Relaxed structures from a DFT study of an O vacancy holding one H in amorphous In-Zn oxide (In:Zn = 1:3)

They can include metastable forms and reference structures, such as a clean host or a free molecule. Learned potentials proposed many of the starting structures, and made any amorphous part.

A periodic cell (HIn18O80Zn54, charge +1), relaxed in r2SCAN:
153
Lattice="12.3486 0 0 0 12.3486 0 0 0 12.3486" pbc="T T T"
O 5.994 6.806 0.147
Zn 3.309 9.315 0.14
O 2.025 10.764 0.065
O 7.497 10.815 0.063
In 11.637 1.923 0.169
O 3.264 5.28 0.216
In 5.737 1.903 0.26
In 7.076 8.649 0.31
O 11.062 10.161 0.421
O 4.483 0.107 0.49
O 0.903 7.544 0.47
O 2.929 2.592 0.633
O 7.761 1.807 0.742
O 0.857 0.821 1.033
Zn 12.262 5.988 1.104
O 8.945 7.838 1.053
Zn 4.451 6.424 1.254
Zn 4.081 3.93 1.539
O 8.157 4.919 1.462
In 0.336 11.11 1.466
Zn 10.052 4.016 1.622
O 3.388 8.076 1.634
Zn 9.79 9.505 1.688
O 0.228 4.231 1.762
Zn 7.103 11.154 2.003
Zn 8.97 1.07 2.066
O 10.606 2.134 2.062
O 5.624 2.858 2.182
Zn 1.52 8.051 2.23
In 1.607 2.629 2.325
O 9.029 11.472 2.272
Zn 3.993 12.081 2.311
O 6.601 9.191 2.392
Zn 8.866 6.47 2.525
Zn 7.345 3.691 2.674
O 0.796 9.673 2.995
O 0.101 6.864 3.073
O 5.865 12.091 3.126
O 10.178 5.086 3.245
In 4.721 8.564 3.174
O 2.733 0.947 3.281
O 3.179 3.794 3.289
O 4.835 6.308 3.256
O 11.867 12.14 3.341
O 3.73 10.484 3.383
Zn 6.412 1.495 3.483
O 9.955 9.302 3.581
O 8.269 1.933 3.746
Zn 11.294 1.691 3.814
In 12.229 4.92 3.938
Zn 7.937 9.061 3.937
Zn 10.18 11.281 3.886
Zn 1.292 12.278 4.058
O 0.514 2.839 4.204
O 8.146 7.18 4.199
Zn 6.435 6.278 4.337
Zn 3.786 2.299 4.389
In 11.613 8.297 4.355
O 7.343 4.548 4.455
Zn 3.537 5.309 4.491
Zn 2.326 9.637 4.571
Zn 5.124 11.055 4.672
Zn 9.25 4.607 4.967
O 3.836 8.377 5.05
O 5.599 2.088 5.144
O 1.662 5.281 5.221
O 6.659 9.925 5.203
Zn 8.698 1.58 5.64
O 0.933 8.559 5.615
O 1.707 11.315 5.618
O 10.695 1.595 5.664
O 9.639 11.248 5.717
O 11.012 4.795 5.841
Zn 1.504 3.372 5.888
O 10.397 7.797 6.058
O 2.94 2.079 6.156
In 6.508 3.715 6.171
O 4.515 4.575 6.18
O 6.337 6.935 6.216
Zn 5.39 8.696 6.192
Zn 1.556 6.873 6.356
Zn 8.283 7.482 6.418
Zn 5.614 0.727 6.47
Zn 7.817 10.912 6.472
O 4.504 11.524 6.512
Zn 2.772 0.182 6.687
O 8.633 3.36 6.65
Zn 10.167 9.55 6.82
Zn 10.907 12.343 6.799
O 7.55 0.477 6.894
Zn 0.885 10.1 6.887
In 11.106 3.131 7.17
Zn 10.72 6.21 7.318
O 8.343 9.299 7.5
Zn 3.856 3.109 7.569
In 4.98 6.13 7.587
O 11.534 10.659 7.605
O 0.869 3.331 7.784
O 2.917 6.529 7.777
O 8.753 6.306 7.932
O 0.216 6.524 7.915
H 1.962 0.401 8.093
O 5.13 1.625 8.141
O 4.949 8.734 8.058
O 6.411 4.252 8.221
O 11.187 1.297 8.315
Zn 4.912 10.623 8.309
O 1.798 9.452 8.45
Zn 1.69 5.096 8.555
Zn 3.238 8.21 8.74
In 8.483 4.269 8.757
O 10.593 4.4 8.803
Zn 0.386 8.036 8.927
In 7.031 0.913 8.969
In 0.827 1.505 9.23
O 6.611 11.157 9.244
O 3.48 4.03 9.255
Zn 7.563 6.899 9.412
Zn 8.128 9.853 9.378
Zn 4.111 0.913 9.623
O 5.63 6.401 9.572
Zn 11.323 10.765 9.589
Zn 10.021 0.811 9.744
O 8.506 2.218 9.666
Zn 5.333 4.383 9.927
O 9.478 11.206 9.921
O 3.837 11.276 9.862
O 0.353 12.019 10.171
O 12.241 9.181 10.289
In 1.831 10.572 10.261
O 2.595 1.544 10.514
O 1.222 5.304 10.495
O 5.849 0.973 10.721
In 11.509 4.663 10.655
O 8.244 5.402 10.659
O 3.044 8.12 10.749
O 8.055 8.332 10.666
O 0.305 2.817 10.876
Zn 4.969 7.596 10.895
In 2.452 3.625 11.183
In 5.635 11.28 11.255
Zn 8.777 2.435 11.627
Zn 2.125 6.637 11.607
Zn 9.217 6.855 11.616
O 10.106 0.787 11.696
O 5.693 3.795 11.693
O 11.076 6.453 11.806
O 5.185 9.357 11.869
Zn 11.758 8.421 11.955
Zn 9.359 11.354 11.951
O 10.299 3.611 12.065
Zn 7.03 5.104 12.217
Zn 2.573 0.63 12.297

A periodic cell (HIn18O80Zn54, charge +1), relaxed in HSE06:
153
Lattice="12.3486 0 0 0 12.3486 0 0 0 12.3486" pbc="T T T"
O 2.014 10.749 0.038
O 6.002 6.812 0.148
Zn 3.305 9.3 0.111
O 7.496 10.806 0.055
In 5.767 1.893 0.249
In 11.638 1.912 0.172
O 3.297 5.266 0.216
In 7.075 8.652 0.303
O 11.072 10.152 0.439
O 4.48 0.128 0.485
O 0.902 7.524 0.471
O 2.873 2.605 0.635
O 7.771 1.753 0.717
O 0.842 0.804 1.032
Zn 12.24 5.99 1.113
O 8.931 7.84 1.053
Zn 4.453 6.439 1.257
Zn 4.075 3.9 1.529
O 8.156 4.906 1.466
In 0.341 11.105 1.455
Zn 10.04 3.996 1.634
O 3.383 8.084 1.629
Zn 9.788 9.5 1.693
O 0.234 4.243 1.79
Zn 7.101 11.149 1.997
Zn 8.969 1.069 2.075
O 10.612 2.124 2.061
O 5.634 2.846 2.16
Zn 1.504 8.06 2.22
In 1.601 2.643 2.34
O 9.022 11.463 2.28
Zn 4.006 12.102 2.315
O 6.591 9.19 2.383
Zn 8.854 6.462 2.53
Zn 7.326 3.709 2.693
O 0.819 9.695 2.982
O 0.084 6.871 3.085
O 5.872 12.098 3.124
In 4.711 8.58 3.153
O 2.725 0.958 3.276
O 3.186 3.79 3.287
O 10.177 5.08 3.252
O 4.835 6.328 3.257
O 11.871 12.14 3.345
O 3.737 10.495 3.37
Zn 6.408 1.5 3.489
O 9.973 9.294 3.585
O 8.261 1.948 3.743
Zn 11.306 1.687 3.819
In 12.223 4.922 3.936
Zn 7.929 9.057 3.926
Zn 10.19 11.269 3.881
Zn 1.298 12.264 4.05
O 0.513 2.849 4.202
O 8.137 7.186 4.201
Zn 3.778 2.3 4.398
Zn 6.426 6.291 4.357
In 11.611 8.289 4.367
O 7.331 4.561 4.467
Zn 3.535 5.309 4.48
Zn 2.333 9.649 4.57
Zn 5.127 11.048 4.664
Zn 9.251 4.592 4.971
O 3.855 8.407 5.029
O 5.599 2.105 5.149
O 1.656 5.289 5.208
O 6.664 9.929 5.2
Zn 8.698 1.59 5.644
O 0.93 8.561 5.608
O 1.716 11.321 5.623
O 10.692 1.61 5.672
O 9.64 11.26 5.713
O 11.019 4.781 5.847
Zn 1.499 3.384 5.889
O 10.404 7.803 6.058
O 2.937 2.094 6.162
In 6.506 3.728 6.173
O 4.521 4.586 6.189
O 6.328 6.939 6.236
Zn 5.391 8.701 6.193
Zn 1.543 6.868 6.362
Zn 8.277 7.488 6.439
Zn 5.62 0.749 6.482
Zn 7.82 10.92 6.463
O 4.52 11.541 6.504
O 8.62 3.37 6.643
Zn 2.782 0.193 6.683
Zn 10.159 9.561 6.808
Zn 10.913 12.347 6.795
O 7.548 0.483 6.906
Zn 0.897 10.1 6.885
In 11.111 3.131 7.18
Zn 10.723 6.209 7.304
O 8.345 9.307 7.501
Zn 3.865 3.114 7.577
In 4.97 6.133 7.588
O 11.539 10.653 7.588
O 0.861 3.329 7.785
O 2.917 6.532 7.777
O 8.762 6.292 7.931
O 0.212 6.525 7.925
H 1.99 0.416 8.118
O 4.938 8.75 8.054
O 5.126 1.626 8.157
O 6.42 4.24 8.218
O 11.197 1.299 8.311
Zn 4.911 10.634 8.307
O 1.798 9.455 8.464
Zn 1.686 5.102 8.571
Zn 3.241 8.212 8.749
In 8.482 4.261 8.751
O 10.583 4.368 8.821
Zn 0.394 8.044 8.928
In 7.017 0.913 8.973
In 0.823 1.513 9.23
O 3.473 4.031 9.269
O 6.608 11.166 9.252
Zn 7.568 6.882 9.416
Zn 8.127 9.86 9.381
Zn 4.103 0.906 9.638
O 5.632 6.396 9.553
Zn 11.33 10.759 9.569
Zn 10.019 0.812 9.733
O 8.495 2.201 9.657
Zn 5.332 4.38 9.924
O 9.488 11.207 9.916
O 3.833 11.273 9.867
O 0.355 12.024 10.14
In 1.825 10.599 10.25
O 12.233 9.181 10.287
O 2.584 1.556 10.514
O 1.209 5.284 10.512
O 5.847 0.957 10.722
In 11.499 4.646 10.663
O 8.247 5.393 10.655
O 8.05 8.326 10.663
O 3.064 8.08 10.753
O 0.293 2.807 10.881
Zn 4.985 7.582 10.898
In 2.436 3.62 11.182
In 5.632 11.277 11.254
Zn 8.796 2.416 11.622
Zn 2.135 6.612 11.624
Zn 9.215 6.855 11.616
O 10.127 0.783 11.686
O 5.715 3.773 11.683
O 11.072 6.438 11.803
O 5.193 9.363 11.862
Zn 9.357 11.36 11.938
Zn 11.775 8.419 11.951
O 10.308 3.599 12.074
Zn 7.029 5.102 12.215
Zn 2.566 0.647 12.303

A periodic cell (In18O81Zn54), relaxed in r2SCAN:
153
Lattice="12.3486 0 0 0 12.3486 0 0 0 12.3486" pbc="T T T"
Zn 2.625 0.665 0.041
O 7.517 10.845 0.094
In 11.633 1.897 0.169
O 6.028 6.827 0.165
In 5.723 1.964 0.259
O 3.256 5.292 0.266
In 7.082 8.685 0.331
O 0.873 7.646 0.431
O 11.091 10.213 0.416
O 4.525 0.142 0.55
O 2.947 2.63 0.695
O 7.742 1.88 0.803
O 0.874 0.87 1.081
Zn 12.24 6.065 1.141
O 8.967 7.907 1.052
Zn 4.453 6.48 1.226
In 0.375 11.147 1.424
O 8.183 4.963 1.464
Zn 4.069 3.99 1.609
Zn 10.084 4.054 1.626
O 3.384 8.146 1.572
Zn 9.824 9.563 1.693
O 0.267 4.312 1.813
Zn 7.121 11.2 2.023
Zn 8.986 1.113 2.084
O 10.633 2.17 2.084
O 5.617 2.919 2.194
Zn 1.53 8.126 2.196
O 9.043 11.513 2.302
In 1.6 2.669 2.367
O 6.609 9.234 2.411
Zn 4.021 12.129 2.363
Zn 8.89 6.521 2.506
Zn 7.358 3.731 2.654
O 0.846 9.748 2.994
O 0.13 6.941 3.085
In 4.704 8.607 3.13
O 10.198 5.144 3.241
O 4.833 6.348 3.237
O 5.904 12.148 3.158
O 2.736 0.973 3.327
O 3.17 3.835 3.352
O 3.765 10.523 3.42
O 11.874 12.169 3.352
Zn 6.409 1.572 3.499
O 9.985 9.335 3.585
Zn 11.312 1.715 3.836
O 8.275 1.981 3.759
In 12.245 4.975 3.95
Zn 7.965 9.093 3.941
Zn 10.196 11.317 3.911
Zn 1.298 12.249 4.064
O 0.512 2.886 4.237
O 8.159 7.21 4.192
Zn 6.436 6.33 4.321
Zn 3.778 2.336 4.432
O 7.335 4.593 4.449
In 11.642 8.358 4.393
Zn 3.534 5.381 4.519
Zn 2.344 9.653 4.611
Zn 5.188 11.09 4.676
Zn 9.246 4.651 4.953
O 3.821 8.354 5.01
O 5.601 2.155 5.169
O 1.656 5.336 5.247
O 6.696 9.938 5.221
O 1.739 11.305 5.632
Zn 8.693 1.631 5.655
O 10.691 1.625 5.677
O 0.932 8.63 5.695
O 9.65 11.266 5.738
O 11.005 4.832 5.834
Zn 1.504 3.418 5.918
O 10.403 7.843 6.071
O 2.939 2.124 6.198
In 6.503 3.801 6.189
O 4.505 4.658 6.224
O 6.329 6.989 6.209
Zn 5.361 8.742 6.151
Zn 1.516 6.912 6.403
Zn 8.28 7.53 6.413
Zn 5.64 0.778 6.483
Zn 7.833 10.947 6.503
O 4.589 11.53 6.508
Zn 2.837 0.203 6.643
O 8.637 3.41 6.646
Zn 10.898 0.037 6.83
O 7.569 0.516 6.915
Zn 10.191 9.582 6.873
Zn 0.927 10.197 7.003
In 11.095 3.175 7.173
Zn 10.7 6.232 7.318
O 8.35 9.321 7.519
Zn 3.864 3.155 7.602
In 4.925 6.269 7.594
O 11.53 10.726 7.647
O 0.852 3.371 7.801
O 2.865 6.586 7.835
O 8.747 6.318 7.9
O 0.192 6.513 7.921
O 4.785 8.74 7.997
O 5.132 1.656 8.151
O 6.426 4.248 8.243
O 11.155 1.358 8.328
Zn 4.992 10.614 8.306
O 2.055 0.15 8.364
Zn 1.662 5.13 8.594
O 1.556 9.45 8.716
In 8.484 4.282 8.775
O 10.588 4.422 8.826
Zn 3.099 8.277 8.838
Zn 0.139 8.048 8.943
In 7.022 0.943 9.002
In 0.778 1.545 9.249
O 6.645 11.174 9.241
O 3.468 4.049 9.297
Zn 7.597 6.925 9.392
Zn 8.172 9.878 9.402
Zn 4.006 0.892 9.523
O 5.669 6.438 9.547
Zn 11.274 10.729 9.648
O 8.497 2.253 9.695
Zn 10.032 0.845 9.781
Zn 5.337 4.417 9.912
O 3.978 11.242 9.905
O 9.418 11.3 9.929
O 11.306 8.856 10.1
In 1.897 11.09 10.058
O 0.108 12.093 10.364
O 1.207 5.305 10.535
O 2.6 1.534 10.616
O 5.841 1 10.74
In 11.486 4.671 10.692
O 8.295 5.46 10.652
O 8.026 8.359 10.673
O 3.117 8.021 10.795
O 0.304 2.838 10.908
Zn 5.029 7.604 10.906
In 2.452 3.624 11.22
In 5.674 11.319 11.285
Zn 2.107 6.626 11.648
Zn 9.272 6.975 11.562
Zn 8.748 2.457 11.656
O 5.74 3.846 11.675
O 10.046 0.825 11.751
O 11.06 6.395 11.899
Zn 11.746 8.465 11.878
O 5.207 9.384 11.877
Zn 9.367 11.371 11.949
O 10.298 3.595 12.088
Zn 7.085 5.145 12.201
Zn 3.261 9.357 12.34
O 2.023 10.849 12.302

A periodic cell (HIn18O80Zn54, charge -1), relaxed in r2SCAN:
153
Lattice="12.3486 0 0 0 12.3486 0 0 0 12.3486" pbc="T T T"
Zn 2.707 0.67 0.011
O 7.324 10.912 0.062
In 5.879 1.863 0.234
O 3.49 5.214 0.181
O 6.055 6.875 0.156
In 7.118 8.742 0.28
In 11.614 2.208 0.372
O 1.007 7.553 0.388
O 7.968 1.397 0.472
In 0.015 11.457 0.499
O 4.602 0.149 0.563
O 2.983 2.59 0.711
O 0.862 0.962 0.99
O 8.992 7.982 0.99
O 11.666 9.642 1.122
Zn 12.292 6.032 1.169
Zn 4.48 6.531 1.232
O 8.07 5.093 1.51
Zn 4.044 3.94 1.633
O 3.383 8.159 1.578
Zn 9.783 4.065 1.689
O 0.328 4.175 1.697
Zn 9.882 9.582 1.705
Zn 7.087 11.249 2.013
O 5.744 2.918 2.061
Zn 1.324 8.435 2.057
Zn 9.044 1.09 2.154
O 10.554 2.292 2.214
O 9.063 11.434 2.174
In 1.618 2.532 2.421
O 6.638 9.274 2.381
Zn 4.022 12.134 2.366
Zn 8.957 6.643 2.502
Zn 6.667 4.512 2.655
O 0.106 6.907 3.049
In 4.721 8.746 3.034
O 5.046 5.944 3.123
O 5.928 12.278 3.132
O 10.156 5.171 3.258
O 2.654 0.817 3.351
O 3.227 3.681 3.371
O 11.819 12.23 3.4
Zn 6.592 1.729 3.458
O 1.02 9.672 3.457
O 3.809 10.565 3.516
O 9.985 9.322 3.654
O 8.424 1.657 3.906
Zn 11.346 1.679 3.945
In 12.22 4.957 3.915
Zn 8 9.137 3.917
Zn 10.24 11.289 3.892
Zn 1.246 11.713 3.878
O 0.5 2.923 4.242
O 8.113 7.247 4.196
Zn 3.797 2.121 4.403
In 11.762 8.399 4.385
O 7.307 4.591 4.502
Zn 3.589 5.22 4.538
Zn 6.397 6.404 4.487
Zn 5.285 11.201 4.655
Zn 2.465 9.46 4.839
Zn 9.248 4.526 4.939
O 3.996 8.192 4.897
O 5.638 2.109 5.114
O 1.692 5.294 5.22
O 6.714 9.959 5.202
Zn 8.804 1.506 5.773
O 10.8 1.572 5.831
O 11.033 4.742 5.841
O 1.71 11.246 5.785
O 9.728 11.237 5.772
Zn 1.537 3.396 5.886
O 0.975 8.5 5.882
O 10.473 7.805 6.032
O 2.984 2.15 6.158
In 6.511 3.708 6.219
O 4.551 4.645 6.243
Zn 5.417 8.751 6.153
O 6.372 7.022 6.319
Zn 8.362 7.494 6.346
Zn 5.715 0.778 6.5
Zn 1.508 6.763 6.48
Zn 7.885 10.902 6.486
O 4.598 11.574 6.462
Zn 2.808 0.208 6.624
O 8.633 3.348 6.627
Zn 10.195 9.524 6.825
O 7.622 0.43 6.966
Zn 10.919 12.31 6.977
Zn 0.829 10.081 7.071
In 11.228 3.11 7.239
Zn 10.764 6.195 7.257
O 8.362 9.296 7.537
Zn 3.881 3.139 7.61
In 4.969 6.214 7.659
O 8.829 6.299 7.83
O 11.438 10.605 7.849
O 0.977 3.293 7.851
O 2.901 6.497 7.884
O 4.69 8.747 7.941
O 0.197 6.43 8.005
O 5.341 1.774 8.119
H 2.762 0.714 8.158
O 6.514 4.351 8.219
Zn 4.859 10.629 8.241
O 11.237 1.28 8.462
Zn 1.689 5.075 8.641
In 8.564 4.288 8.697
O 10.648 4.347 8.836
Zn 3.041 8.235 8.826
O 1.459 9.341 8.784
In 7.158 0.846 9.036
Zn 0.031 7.997 9.031
O 6.509 11.141 9.207
In 0.897 1.452 9.329
Zn 7.687 6.95 9.323
Zn 4.112 0.965 9.433
O 3.646 4.027 9.351
Zn 8.027 9.926 9.386
O 5.762 6.434 9.586
O 8.614 2.203 9.697
Zn 10.788 10.353 9.743
O 3.819 11.304 9.778
Zn 5.502 4.339 9.939
Zn 10.181 0.903 10.009
In 1.669 11.123 10.042
O 9.202 11.487 9.998
O 10.873 8.351 10.135
O 2.734 1.614 10.594
O 1.26 5.253 10.561
O 8.501 5.565 10.568
O 7.962 8.42 10.62
O 5.82 0.98 10.678
In 11.463 4.665 10.727
O 3.141 7.989 10.778
O 0.273 2.827 10.939
Zn 5.06 7.629 10.871
O 12.243 10.449 10.979
In 2.471 3.61 11.245
In 5.498 11.299 11.223
Zn 9.556 7.246 11.321
Zn 8.395 2.897 11.54
O 6.456 3.673 11.508
Zn 2.225 6.545 11.645
Zn 11.977 8.578 11.814
O 10.687 0.431 11.929
O 5.164 9.369 11.856
O 11.082 6.248 12.019
O 10.112 3.58 12.106
Zn 7.279 5.413 12.093
Zn 8.863 12.011 12.052
Zn 3.204 9.353 12.292
O 2.177 11.008 12.269

A periodic cell (HIn18O80Zn54, charge -1), relaxed in HSE06:
153
Lattice="12.3486 0 0 0 12.3486 0 0 0 12.3486" pbc="T T T"
Zn 2.701 0.688 0.006
O 7.321 10.906 0.054
In 5.914 1.853 0.232
O 3.502 5.21 0.187
O 6.061 6.883 0.153
In 7.123 8.743 0.267
In 11.594 2.162 0.36
O 1.002 7.543 0.398
In 0.04 11.448 0.438
O 7.983 1.384 0.468
O 4.605 0.175 0.556
O 2.919 2.606 0.719
O 0.838 0.94 0.999
O 8.982 7.989 0.995
O 11.66 9.676 1.103
Zn 12.281 6.037 1.181
Zn 4.49 6.529 1.242
O 8.076 5.08 1.51
Zn 4.032 3.913 1.631
O 3.393 8.167 1.568
Zn 9.802 4.057 1.691
Zn 9.892 9.579 1.715
O 0.328 4.203 1.758
O 5.744 2.909 2.042
Zn 7.088 11.248 2.003
Zn 1.34 8.411 2.073
Zn 9.056 1.083 2.162
O 10.57 2.279 2.208
O 9.057 11.43 2.185
In 1.594 2.539 2.428
O 6.628 9.276 2.365
Zn 4.032 12.173 2.367
Zn 8.942 6.631 2.507
Zn 6.662 4.508 2.651
In 4.711 8.799 3.004
O 5.055 5.917 3.11
O 0.095 6.91 3.07
O 5.934 12.285 3.128
O 2.645 0.834 3.342
O 10.159 5.163 3.265
O 3.213 3.678 3.367
Zn 6.591 1.732 3.47
O 1.018 9.662 3.458
O 3.806 10.593 3.5
O 11.815 12.239 3.497
O 9.993 9.32 3.661
O 8.425 1.672 3.903
In 12.222 4.954 3.913
Zn 7.992 9.136 3.904
Zn 10.232 11.283 3.903
Zn 1.25 11.712 3.887
Zn 11.345 1.69 3.972
O 8.102 7.254 4.199
O 0.498 2.927 4.251
Zn 3.781 2.132 4.409
In 11.767 8.401 4.387
O 7.302 4.597 4.497
Zn 3.583 5.208 4.53
Zn 6.391 6.403 4.486
Zn 5.283 11.203 4.648
Zn 2.463 9.459 4.838
Zn 9.251 4.511 4.939
O 4.017 8.215 4.853
O 5.633 2.133 5.117
O 1.689 5.296 5.215
O 6.713 9.965 5.194
Zn 8.795 1.52 5.778
O 1.733 11.235 5.792
O 9.71 11.254 5.784
O 10.783 1.599 5.863
Zn 1.532 3.4 5.89
O 11.04 4.729 5.851
O 0.975 8.492 5.876
O 10.479 7.823 6.026
Zn 5.414 8.745 6.141
O 2.98 2.155 6.165
In 6.508 3.733 6.21
O 4.553 4.651 6.248
O 6.353 7.013 6.323
Zn 8.348 7.501 6.357
Zn 5.709 0.811 6.508
Zn 1.5 6.757 6.484
Zn 7.871 10.914 6.484
O 4.617 11.594 6.457
Zn 2.821 0.208 6.625
O 8.608 3.364 6.619
Zn 10.173 9.541 6.814
O 7.609 0.445 6.973
Zn 10.926 12.316 6.976
Zn 0.834 10.071 7.064
Zn 10.768 6.206 7.226
In 11.245 3.113 7.264
O 8.349 9.3 7.532
Zn 3.878 3.141 7.619
In 4.957 6.21 7.659
O 8.836 6.295 7.825
O 11.445 10.597 7.832
O 0.976 3.293 7.857
O 2.901 6.498 7.882
O 4.683 8.768 7.924
O 0.191 6.428 8.008
O 5.329 1.78 8.137
H 2.748 0.733 8.165
O 6.524 4.341 8.214
Zn 4.87 10.642 8.239
O 11.259 1.279 8.468
In 8.567 4.293 8.678
Zn 1.683 5.079 8.655
Zn 3.052 8.238 8.826
O 1.471 9.344 8.78
O 10.637 4.314 8.863
In 7.129 0.865 9.028
Zn 0.045 7.998 9.032
O 6.516 11.161 9.212
Zn 7.683 6.938 9.326
In 0.895 1.435 9.362
O 3.644 4.038 9.361
Zn 8.023 9.93 9.388
Zn 4.106 0.961 9.452
O 5.755 6.434 9.566
O 8.603 2.183 9.684
Zn 10.818 10.336 9.734
O 3.828 11.307 9.78
Zn 5.509 4.335 9.931
Zn 10.165 0.882 9.981
In 1.68 11.134 10.02
O 9.228 11.45 10.003
O 10.892 8.333 10.15
O 2.738 1.644 10.598
O 1.253 5.239 10.578
O 8.492 5.554 10.56
O 7.96 8.412 10.615
O 5.829 0.976 10.687
In 11.459 4.637 10.741
O 3.15 7.971 10.777
Zn 5.068 7.619 10.875
O 0.266 2.815 10.954
O 12.28 10.419 10.957
In 2.469 3.619 11.248
In 5.501 11.305 11.221
Zn 9.563 7.23 11.314
Zn 8.4 2.886 11.523
O 6.464 3.663 11.507
Zn 2.229 6.538 11.659
Zn 11.986 8.582 11.826
O 5.176 9.378 11.841
O 10.696 0.406 11.906
O 11.072 6.209 12.025
Zn 8.864 11.999 12.035
O 10.118 3.552 12.107
Zn 7.28 5.407 12.098
O 2.191 11.016 12.244
Zn 3.216 9.353 12.266

A periodic cell (HIn18O80Zn54, charge +1), relaxed in r2SCAN:
153
Lattice="12.3486 0 0 0 12.3486 0 0 0 12.3486" pbc="T T T"
O 5.978 6.839 0.135
O 2.004 10.809 0.075
O 7.502 10.837 0.075
In 11.602 1.975 0.239
O 3.217 5.284 0.224
Zn 3.295 9.364 0.184
In 5.691 1.921 0.292
In 7.072 8.674 0.313
O 4.441 0.114 0.524
O 0.884 7.528 0.482
O 11.086 10.189 0.472
O 2.94 2.576 0.635
O 7.721 1.769 0.745
O 0.842 0.847 1.057
Zn 12.246 5.965 1.123
O 8.937 7.86 1.06
Zn 4.436 6.421 1.217
O 8.107 4.932 1.498
Zn 4.048 3.949 1.576
Zn 9.972 4.037 1.636
O 3.371 8.065 1.618
In 0.354 11.138 1.577
Zn 9.79 9.523 1.708
O 0.228 4.194 1.78
Zn 7.078 11.174 2.013
Zn 8.906 1.068 2.105
O 10.534 2.154 2.089
O 5.596 2.877 2.209
Zn 1.504 8.015 2.236
In 1.607 2.583 2.345
O 9.003 11.475 2.324
O 6.599 9.208 2.39
Zn 3.93 12.076 2.355
Zn 8.842 6.492 2.527
Zn 7.303 3.71 2.724
O 0.816 9.639 3.026
O 0.093 6.83 3.083
In 4.735 8.523 3.141
O 5.827 12.107 3.132
O 4.824 6.248 3.215
O 3.141 3.774 3.32
O 10.165 5.1 3.253
O 2.679 0.897 3.431
O 3.754 10.428 3.37
O 11.854 12.148 3.382
Zn 6.367 1.506 3.509
O 9.944 9.304 3.602
Zn 11.194 1.726 3.834
O 8.221 1.945 3.777
In 12.221 4.881 3.947
Zn 7.921 9.076 3.947
Zn 10.162 11.286 3.934
O 0.506 2.774 4.231
O 8.092 7.192 4.175
Zn 6.4 6.275 4.338
Zn 1.107 0.211 4.384
In 11.562 8.242 4.374
Zn 3.755 2.325 4.46
O 7.337 4.563 4.497
Zn 3.506 5.323 4.508
Zn 2.311 9.53 4.52
Zn 5.114 11.042 4.666
Zn 9.238 4.625 4.981
O 3.829 8.25 4.996
O 5.57 2.113 5.172
O 6.65 9.945 5.226
O 1.63 5.239 5.256
O 0.861 8.536 5.625
Zn 8.672 1.557 5.681
O 10.623 1.624 5.663
H 2.366 10.682 5.729
O 9.711 11.267 5.785
Zn 1.46 3.333 5.944
O 10.995 4.781 5.851
O 10.309 7.74 6.044
In 6.496 3.732 6.206
O 4.496 4.585 6.194
O 6.317 6.933 6.219
Zn 5.353 8.686 6.157
O 0.839 0.003 6.292
O 2.937 2.083 6.273
Zn 1.497 6.861 6.362
Zn 8.248 7.478 6.437
Zn 2.757 0.146 6.481
Zn 5.61 0.749 6.494
Zn 7.861 10.921 6.482
O 4.47 11.57 6.514
O 8.602 3.362 6.704
Zn 11.199 12.313 6.742
Zn 10.156 9.511 6.822
Zn 1.003 10.257 6.771
O 7.523 0.469 6.915
In 11.018 3.113 7.176
Zn 10.689 6.202 7.341
O 8.325 9.3 7.515
Zn 3.871 3.152 7.633
In 4.954 6.148 7.596
O 11.588 10.434 7.629
O 0.819 3.327 7.837
O 2.885 6.534 7.774
O 0.168 6.571 7.938
O 8.719 6.306 7.96
O 4.918 8.755 8.023
O 5.127 1.644 8.167
O 11.141 1.296 8.325
O 6.37 4.279 8.254
Zn 4.908 10.63 8.323
O 1.82 9.508 8.389
Zn 1.644 5.15 8.586
Zn 3.201 8.223 8.708
In 8.45 4.282 8.793
O 10.567 4.396 8.827
Zn 0.313 8.216 8.769
In 7.01 0.923 8.992
In 0.716 1.624 9.269
O 3.462 4.078 9.296
O 6.604 11.17 9.274
Zn 7.537 6.922 9.427
Zn 8.138 9.874 9.385
Zn 11.347 10.792 9.541
Zn 4.101 0.944 9.649
O 5.598 6.447 9.581
Zn 9.976 0.804 9.742
O 8.477 2.223 9.695
O 3.826 11.313 9.849
O 9.506 11.199 9.948
O 0.472 12.027 9.926
Zn 5.31 4.437 9.972
O 12.286 9.228 10.309
In 1.849 10.518 10.266
O 2.536 1.575 10.456
O 1.192 5.321 10.514
O 5.815 0.997 10.748
In 11.469 4.698 10.68
O 8.218 5.428 10.681
O 3.016 8.182 10.741
O 8.043 8.355 10.675
Zn 4.944 7.657 10.892
O 0.276 2.862 10.956
In 2.433 3.656 11.211
In 5.629 11.309 11.281
Zn 2.102 6.678 11.584
Zn 9.204 6.888 11.621
O 10.132 0.798 11.7
Zn 8.757 2.414 11.654
O 5.669 3.819 11.727
O 11.056 6.473 11.831
O 5.165 9.393 11.891
Zn 11.777 8.453 11.959
Zn 9.388 11.36 11.976
O 10.247 3.634 12.089
Zn 7.012 5.126 12.237
Zn 2.542 0.624 12.274
